Relaxed crystal structures

LiTaO2 (P63/mmc), relaxed in r2SCAN+D4:
{"group": "P6_3/mmc", "cell": {"a": 2.886, "c": 10.438}, "sites": [["Li", "2a", 0, 0, 0], ["Ta", "2c", "1/3", "2/3", 0.25], ["O", "4f", "1/3", "2/3", 0.6222]]}

LiTaO3 (R3c), relaxed in r2SCAN+D4:
{"group": "R3c", "cell": {"a": 5.123, "c": 13.778}, "sites": [["Li", "6a", 0, 0, 0], ["Ta", "6a", 0, 0, 0.2164], ["O", "18b", 0.0457, 0.344, 0.2858]]}

Ta3O7F (Cmmm), relaxed in r2SCAN+D4:
{"group": "Cmmm", "cell": {"a": 6.435, "b": 10.698, "c": 3.84}, "sites": [["Ta", "2a", 0, 0, 0], ["Ta", "4i", 0, 0.302, 0], ["O", "2d", 0, 0, 0.5], ["O", "4j", 0, 0.3156, 0.5], ["O", "8p", 0.1913, 0.1463, 0], ["F", "2b", 0.5, 0, 0]]}

ScTaO4 (P2/c), relaxed in r2SCAN+D4:
{"group": "P2/c", "cell": {"a": 4.797, "b": 5.674, "c": 5.102, "beta": 91.44}, "sites": [["Sc", "2e", 0, 0.177, 0.25], ["Ta", "2f", 0.5, 0.6776, 0.25], ["O", "4g", 0.2357, 0.1149, 0.5939], ["O", "4g", 0.2819, 0.3936, 0.0646]]}
